Relaxed structures from a DFT study of the aqueous equilibrium [Y(H2O)8]³⁺ ⇌ [Y(OH)(H2O)7]²⁺ + H⁺

They can include metastable forms and fragments. Learned potentials proposed many of the starting structures.

A dissolved species (16 H, 8 O and 1 Y atoms, charge +3, singlet), relaxed in B3LYP-D4 in a continuum of water:
25
pbc="F F F"
Y -0.008 -0.06 -0.049
O 1.486 0.117 1.809
O 1.847 -1.29 -0.943
O -1.163 2.024 -0.217
O -0.153 -2.315 0.76
O -0.195 0.09 -2.438
O 1.582 1.634 -0.665
O -1.296 0.136 1.974
O -2.176 -0.886 -0.653
H 1.44 -0.552 2.512
H 2.43 0.264 1.639
H 2.25 -0.98 -1.77
H 2.587 -1.509 -0.353
H -2.066 2.092 0.13
H -1.166 2.49 -1.069
H -0.592 -2.459 1.613
H 0.638 -2.878 0.766
H -1.072 0.109 -2.851
H 0.323 0.785 -2.876
H 2.523 1.401 -0.616
H 1.504 2.508 -0.248
H -2.251 0.287 1.886
H -0.992 0.752 2.66
H -2.627 -1.51 -0.062
H -2.853 -0.252 -0.94

A dissolved species (18 H, 9 O and 1 Y atoms, charge +3, singlet), relaxed in B3LYP-D4 in a continuum of water:
28
pbc="F F F"
Y 0.006 -0.019 -0.01
O 2.459 -0.278 -0.175
O -1.026 2.19 -0.387
O -1.939 -0.163 -1.458
O -1.556 0.499 1.77
O -1.391 -2.018 0.463
O 0.564 -1.903 -1.435
O 0.798 1.036 -2.047
O 1.196 1.66 1.284
O 0.906 -1.311 1.837
H 2.987 0.525 -0.308
H 2.787 -0.919 -0.826
H -1.586 2.561 0.313
H -0.437 2.911 -0.661
H -1.962 -0.861 -2.131
H -2.14 0.665 -1.922
H -1.313 1.211 2.382
H -1.857 -0.236 2.329
H -2.353 -1.917 0.392
H -1.236 -2.507 1.286
H 0.794 -1.739 -2.364
H -0.133 -2.578 -1.443
H 0.134 1.266 -2.717
H 1.514 0.59 -2.527
H 1.771 1.341 1.998
H 0.67 2.376 1.671
H 0.487 -1.22 2.707
H 1.855 -1.164 1.979

A dissolved species (14 H, 7 O and 1 Y atoms, charge +3, singlet), relaxed in B3LYP-D4 in a continuum of water:
22
pbc="F F F"
Y 0.115 0.098 -0.044
O -1.8 1.443 0.15
O -1.09 -1.323 1.425
O 1.042 2.253 0.258
O 1.367 -1.866 -0.481
O 1.009 0.663 -2.149
O 1.534 -0.075 1.838
O -1.357 -0.997 -1.543
H -2.69 1.093 0.315
H -2.22 -0.601 -1.747
H -2.013 -1.543 1.222
H 1.598 0.655 2.475
H 1.285 -2.618 0.128
H 1.079 2.637 1.149
H 1.881 1.083 -2.228
H -1.054 -1.162 2.382
H -1.77 2.329 0.545
H -1.512 -1.951 -1.451
H 1.35 -2.242 -1.375
H 1.545 -0.893 2.363
H 0.769 2.973 -0.334
H 0.932 0.046 -2.896

A dissolved species (16 H, 8 O and 1 Y atoms, charge +3, singlet), relaxed in B3LYP-D4 in a continuum of water:
25
pbc="F F F"
Y -0.004 0.001 0.001
O 1.973 -0.927 -1.005
O -0.558 -0.583 -2.261
O -0.981 0.555 2.121
O 1.712 0.998 1.342
O -1.839 -1.54 0.103
O -1.852 1.457 -0.432
O 0.696 -1.858 1.353
O 0.862 1.875 -1.226
H 2.07 -0.882 -1.97
H 2.834 -0.668 -0.638
H -1.461 -0.874 -2.466
H -0.314 0.044 -2.961
H -0.41 0.641 2.901
H -1.763 0.06 2.414
H 2.425 1.494 0.91
H 2.141 0.441 2.011
H -1.925 -2.124 0.873
H -2.729 -1.19 -0.067
H -2.576 1.524 0.21
H -2.272 1.418 -1.307
H 0.414 -1.868 2.282
H 1.634 -2.109 1.357
H 1.667 1.736 -1.751
H 0.257 2.379 -1.794

A dissolved species with 12 outer waters (40 H, 20 O and 1 Y atoms, charge +3, singlet), relaxed in B3LYP-D4 in a continuum of water:
61
pbc="F F F"
Y -0.307 0.325 -0.3
O 1.186 0.493 1.589
O 1.514 -0.998 -1.147
O -1.391 2.472 -0.481
O -0.459 -1.941 0.46
O -0.592 0.476 -2.655
O 1.274 2.006 -0.943
O -1.664 0.672 1.727
O -2.472 -0.478 -0.877
H 1.088 -0.274 2.21
H 2.157 0.549 1.431
H 2.189 -0.672 -1.793
H 2.004 -1.483 -0.44
H -2.301 2.51 -0.099
H -1.447 2.852 -1.371
H -1.105 -2.213 1.131
H -0.51 -2.575 -0.292
H -1.14 -0.209 -3.066
H 0.134 0.692 -3.306
H 2.262 1.932 -0.931
H 1.064 2.909 -0.662
H -2.54 1.051 1.485
H -1.236 1.353 2.306
H -2.946 -1.055 -0.226
H -3.165 0.099 -1.266
O -1.841 -1.737 2.965
H -1.838 -0.788 2.684
H -2.267 -1.768 3.835
O 1.35 1.012 -4.403
H 1.491 1.963 -4.529
H 2.159 0.686 -3.939
O -0.101 2.463 3.04
H 0.586 1.89 2.63
H 0.019 2.361 3.996
O 0.978 -1.751 3.122
H 0.002 -1.874 3.171
H 1.288 -1.706 4.039
O 3.363 -0.034 -2.894
H 4.077 -0.602 -3.221
H 3.776 0.617 -2.274
O 3.919 0.186 1.281
H 3.72 -0.778 1.193
H 4.481 0.28 2.064
O -3.809 2.085 0.697
H -4.297 1.764 -0.096
H -4.368 2.755 1.119
O 3.967 1.698 -0.935
H 4.104 1.181 -0.102
H 4.571 2.454 -0.904
O 2.767 -2.26 0.982
H 3.144 -3.151 0.935
H 2.135 -2.267 1.735
O -0.146 -3.127 -1.973
H 0.321 -3.972 -2.05
H 0.559 -2.446 -1.933
O -3.843 -1.99 0.939
H -3.965 -2.91 0.658
H -3.258 -2.04 1.724
O -4.625 1.068 -1.717
H -5.437 0.558 -1.866
H -4.575 1.693 -2.458

A dissolved species with 12 outer waters (40 H, 20 O and 1 Y atoms, charge +3, singlet), relaxed in B3LYP-D4 in a continuum of water:
61
pbc="F F F"
Y -0.295 0.329 0.429
O 1.335 0.449 2.241
O 1.716 -0.428 -0.723
O -1.784 2.202 0.525
O -0.09 -2.017 1.028
O -0.542 0.524 -1.964
O 0.968 2.337 0.196
O -1.624 0.155 2.434
O -2.442 -0.544 -0.224
H 1.67 -0.443 2.504
H 2.144 0.958 1.996
H 1.526 -1.129 -1.381
H 2.539 -0.695 -0.244
H -2.676 1.962 0.82
H -1.906 2.785 -0.268
H -0.819 -2.28 1.641
H -0.146 -2.676 0.288
H -1.431 0.798 -2.297
H 0.151 1.012 -2.458
H 1.933 2.253 0.339
H 0.842 2.935 -0.579
H -1.973 -0.744 2.616
H -1.208 0.484 3.266
H -2.701 -1.497 -0.254
H -2.883 -0.09 -0.967
O 1.891 1.476 -2.876
H 2.264 1.082 -3.678
H 2.125 0.873 -2.139
O -3.105 1.215 -2.409
H -2.92 2.174 -2.28
H -3.528 1.132 -3.277
O 3.508 1.676 1.106
H 3.905 0.793 0.933
H 4.166 2.186 1.601
O 2.212 -2.122 2.495
H 1.39 -2.317 1.983
H 2.204 -2.7 3.272
O -2.058 3.662 -1.74
H -2.448 4.548 -1.7
H -1.109 3.785 -1.99
O 0.65 3.789 -2.114
H 1.16 3.092 -2.586
H 1.132 4.619 -2.246
O -3.014 -3.202 -0.11
H -2.192 -3.576 -0.51
H -3.761 -3.613 -0.57
O -2.358 -2.527 2.47
H -2.437 -3.2 3.162
H -2.786 -2.897 1.664
O 3.956 -1.012 0.706
H 4.659 -1.565 0.334
H 3.523 -1.543 1.414
O 0.464 -1.962 -2.712
H -0.066 -1.137 -2.635
H 0.703 -2.047 -3.647
O -0.106 1.162 4.487
H 0.57 1.066 3.78
H -0.223 2.118 4.601
O -0.497 -3.787 -0.99
H -0.028 -4.634 -1.018
H -0.153 -3.245 -1.744

A dissolved species with 12 outer waters (42 H, 21 O and 1 Y atoms, charge +3, singlet), relaxed in B3LYP-D4 in a continuum of water:
64
pbc="F F F"
Y 0.007 0.136 -0.03
O 2.412 -0.372 0.074
O -0.918 2.458 -0.197
O -1.997 0.203 -1.516
O -1.481 0.69 1.761
O -1.33 -1.861 0.153
O 0.632 -1.565 -1.683
O 0.788 1.247 -1.991
O 1.31 1.833 1.24
O 0.673 -1.159 2.001
H 3.078 0.124 -0.459
H 2.605 -1.309 -0.077
H -1.833 2.688 0.061
H -0.551 3.166 -0.76
H -1.979 -0.556 -2.149
H -1.992 1.006 -2.06
H -2.252 1.288 1.646
H -1.708 0.009 2.431
H -2.166 -1.943 0.66
H -0.947 -2.77 0.089
H 1.365 -1.295 -2.271
H -0.114 -1.82 -2.268
H 0.866 2.224 -2.076
H 1.474 0.825 -2.554
H 1.747 1.462 2.045
H 0.665 2.487 1.553
H -0.101 -1.403 2.554
H 1.28 -0.648 2.584
O -4.396 0.103 -0.139
H -5.148 0.026 -0.746
H -3.587 0.094 -0.708
O -3.45 2.418 0.946
H -4.021 2.977 1.492
H -4.019 1.704 0.572
O -3.754 -1.985 1.526
H -4.126 -1.259 0.966
H -4.284 -2.773 1.334
O 4.221 1.081 -1.402
H 3.927 1.967 -1.071
H 5.153 0.994 -1.152
O -1.765 -1.521 3.363
H -2.001 -1.498 4.302
H -2.567 -1.816 2.876
O 2.384 0.514 3.379
H 2.185 0.803 4.283
H 3.333 0.311 3.373
O 2.684 -0.307 -3.205
H 3.409 0.147 -2.719
H 2.909 -0.26 -4.146
O 3.051 3.312 -0.325
H 2.489 2.81 0.314
H 3.578 3.925 0.209
O 0.823 3.969 -1.771
H 1.693 3.971 -1.307
H 0.889 4.607 -2.497
O -0.26 -4.367 0.006
H 0.597 -4.176 0.462
H -0.021 -4.56 -0.913
O -1.703 -1.996 -3.121
H -1.739 -1.92 -4.087
H -2.234 -2.778 -2.902
O 1.921 -3.572 1.45
H 2.742 -3.416 0.958
H 1.554 -2.675 1.638

A dissolved species with 12 outer waters (42 H, 21 O and 1 Y atoms, charge +3, singlet), relaxed in B3LYP-D4 in a continuum of water:
64
pbc="F F F"
Y -0.023 0.488 -0.26
O 2.369 0.184 -0.828
O -1.011 2.749 -0.59
O -2.189 0.419 -1.365
O -1.184 1.159 1.805
O -1.423 -1.366 0.536
O 0.17 -1.468 -1.729
O 0.482 1.456 -2.447
O 1.412 2.243 0.67
O 1.222 -0.689 1.516
H 2.759 0.985 -1.206
H 2.775 -0.564 -1.328
H -1.61 3.21 0.038
H -0.345 3.409 -0.832
H -2.425 -0.468 -1.711
H -2.237 1.025 -2.135
H -0.881 2.032 2.148
H -1.015 0.516 2.53
H -2.299 -1.05 0.85
H -1.149 -2.051 1.186
H 0.613 -1.244 -2.581
H -0.72 -1.811 -1.974
H -0.317 1.749 -2.937
H 0.949 0.834 -3.045
H 2.182 1.901 1.174
H 0.939 2.845 1.283
H 0.704 -0.711 2.356
H 2.05 -0.203 1.733
O -0.521 -0.811 3.635
H -0.719 -1.757 3.446
H -0.234 -0.761 4.559
O -0.226 3.66 2.433
H -0.078 3.973 3.337
H -1.036 4.109 2.104
O -1.974 2.091 -3.587
H -2.211 1.755 -4.465
H -2.307 3.002 -3.56
O 1.802 -3.687 -1.208
H 1.903 -3.701 -0.23
H 1.125 -2.99 -1.356
O 3.486 -1.862 -2.28
H 4.437 -2.042 -2.24
H 3.024 -2.65 -1.888
O -0.761 -3.262 2.467
H 0.157 -3.531 2.229
H -1.276 -4.077 2.564
O 1.661 -0.627 -3.889
H 1.53 -0.94 -4.796
H 2.46 -1.084 -3.542
O 3.409 0.905 2.085
H 3.626 1.122 3.005
H 4.259 0.731 1.652
O 1.818 -3.385 1.554
H 1.74 -2.4 1.528
H 2.584 -3.575 2.118
O -2.431 -2.175 -2.364
H -2.867 -2.864 -1.838
H -2.686 -2.35 -3.283
O -2.56 4.282 1.141
H -2.842 5.136 0.776
H -3.354 3.906 1.554
O -3.705 -0.03 1.471
H -3.003 0.624 1.669
H -4.027 -0.315 2.34
